Relaxed surfaces of Mn3SnBi (R-3m)

Miller indices refer to the conventional cell with roughly a = 5.7 Å, c = 21.4 Å. A slab's termination, or an adsorbate's site, needn't be the most stable one. Unless it was free, the lattice is the bulk crystal's, which may come from another functional.

A (0001) slab (8 Bi, 24 Mn and 8 Sn atoms), relaxed in r2SCAN with the first 12 atoms held:
40
Lattice="5.6855 0 0 0 9.7943 0 0 0 26.7209" pbc="T T F"
Bi 0 0.154 12.135
Bi 0 3.376 12.076
Bi 2.843 5.051 12.135
Bi 2.843 8.273 12.076
Sn 2.843 1.827 14.586
Mn 0 1.853 14.617
Mn 1.392 4.256 14.595
Mn 4.294 4.256 14.595
Sn 0 6.725 14.586
Mn 2.843 6.75 14.617
Mn 1.451 9.153 14.595
Mn 4.235 9.153 14.595
Sn 0 3.374 7.04
Sn 2.843 8.271 7.04
Mn 1.372 0.915 7.378
Mn 4.314 0.915 7.378
Mn 2.843 3.402 7.364
Mn 1.471 5.812 7.378
Mn 4.214 5.812 7.378
Mn 0 8.299 7.364
Mn 0 1.746 9.601
Mn 1.417 4.195 9.617
Mn 4.269 4.195 9.617
Mn 2.843 6.643 9.601
Mn 1.426 9.092 9.617
Mn 4.259 9.092 9.617
Sn 2.843 1.734 9.766
Sn 0 6.631 9.766
Sn 0 0.139 16.96
Mn 2.843 0.179 16.968
Mn 1.424 2.606 16.962
Mn 4.261 2.606 16.962
Sn 2.843 5.036 16.96
Mn 0 5.076 16.968
Mn 1.418 7.503 16.962
Mn 4.267 7.503 16.962
Bi 2.843 1.813 19.392
Bi 0 3.452 19.364
Bi 0 6.71 19.392
Bi 2.843 8.35 19.364

A (0001) slab (8 Bi, 24 Mn and 8 Sn atoms), relaxed in r2SCAN:
40
Lattice="5.6855 0 0 0 9.7943 0 0 0 29.2305" pbc="T T F"
Bi 0 0.116 7.376
Bi 2.843 8.162 7.472
Mn 0 1.813 9.73
Sn 2.843 1.839 9.703
Sn 0 6.693 9.678
Mn 2.843 6.617 9.825
Mn 1.416 9.148 9.777
Mn 4.27 9.148 9.777
Mn 1.358 4.242 9.871
Mn 4.327 4.242 9.871
Mn 2.843 0.131 12.07
Mn 1.409 2.625 12.132
Mn 4.276 2.625 12.132
Mn 1.446 7.523 12.12
Mn 4.239 7.523 12.12
Sn 0 0.158 12.161
Mn 0 5.062 12.156
Sn 2.843 5.063 12.267
Bi 2.843 1.801 14.576
Bi 0 3.461 14.644
Bi 0 6.731 14.589
Bi 2.843 8.391 14.657
Sn 2.843 5.129 16.966
Sn 0 0.24 17.072
Mn 1.446 2.669 17.114
Mn 4.239 2.669 17.114
Mn 0 5.129 17.077
Mn 1.409 7.567 17.101
Mn 4.276 7.567 17.101
Mn 2.843 0.267 17.163
Mn 2.843 3.576 19.408
Mn 1.358 5.95 19.362
Mn 4.328 5.95 19.362
Mn 1.416 1.044 19.456
Mn 4.27 1.044 19.456
Mn 0 8.379 19.503
Sn 2.843 8.354 19.53
Sn 0 3.499 19.555
Bi 2.843 2.031 21.761
Bi 0 0.282 21.857
